Relaxed crystal structures

Sm (P63/mmc), relaxed in r2SCAN:
{"group": "P6_3/mmc", "cell": {"a": 3.653, "c": 11.787}, "sites": [["Sm", "2a", 0, 0, 0], ["Sm", "2c", "1/3", "2/3", 0.25]]}
